Relaxed point defects in NbSiO4 (I41/amd)

Each is one defect in a periodic cell, named by the atoms that it adds and removes. Nearby atoms may have rearranged, and its site needn't be the most stable one. Unless it was free, the lattice is the bulk crystal's, which may come from another functional.

One interstitial Ag atom (AgNb12O48Si12, net moment 1 μB), relaxed in r2SCAN with the lattice free:
73
Lattice="6.7477 -6.6835 -0.0081 6.6895 6.6246 -0.0181 -3.4201 9.989 8.7971" pbc="T T T"
O 4.588 -1.791 0.342
O 8.862 -1.688 0.346
O 11.257 -1.713 0.308
O 2.18 -1.643 0.416
Nb 6.74 -1.685 0.691
Si 10.056 1.591 0.7
Si 3.429 1.659 0.685
Nb 6.641 4.915 0.688
O 6.605 -3.778 1.03
O 6.66 2.794 1.039
O 6.777 0.432 1.069
O 6.59 7.152 1.118
O 3.745 0.433 1.696
O 10.032 0.404 1.799
O 10.059 2.787 1.797
O 3.344 2.871 1.752
Nb 3.522 -1.772 2.171
Si 6.792 1.623 2.162
Nb 3.303 4.968 2.171
Si 6.49 8.415 2.175
O 5.577 -1.691 2.528
O 5.412 4.926 2.521
O 7.769 4.618 2.559
O 1.189 4.978 2.573
Ag 8.375 6.698 2.845
O 5.648 1.629 3.314
O 7.97 1.651 3.26
O 0.957 2.04 3.326
O 5.323 8.293 3.267
Nb 3.63 1.733 3.629
Si 6.56 4.839 3.654
Si 0.001 5.008 3.671
Nb 3.277 8.281 3.666
O 3.682 -0.504 4.042
O 10.08 3.745 3.984
O 3.384 3.803 4.022
O 3.306 6.173 4.034
O 6.628 6.102 4.698
O 6.551 3.716 4.805
O -0.117 3.845 4.802
O 0.014 6.201 4.766
Si 10.112 4.936 5.096
Si 3.324 4.985 5.134
Nb 6.608 8.344 5.129
Nb 6.709 1.62 5.163
O 2.078 8.273 5.503
O 4.466 8.327 5.481
O 4.525 1.712 5.56
O 8.682 8.272 5.58
O 8.854 4.957 6.122
O 2.117 4.953 6.223
O 4.508 4.982 6.25
O 4.503 11.574 6.253
Nb 6.665 4.964 6.575
Si 3.284 8.298 6.582
Si 9.947 8.281 6.561
Nb 6.637 11.615 6.59
O 6.559 7.092 6.925
O -0.097 7.125 6.974
O 0.014 9.511 7.001
O 6.589 9.49 6.958
O 3.31 2.821 7.737
O 3.339 7.104 7.67
O 3.259 9.489 7.68
O 3.285 13.758 7.672
Si 6.624 8.276 8.031
Nb 3.285 11.627 8.018
Nb 3.307 4.962 8.055
Si -0.07 8.311 8.085
O 1.145 11.738 8.318
O 5.438 11.627 8.413
O 7.833 11.589 8.397
O -1.256 11.58 8.456
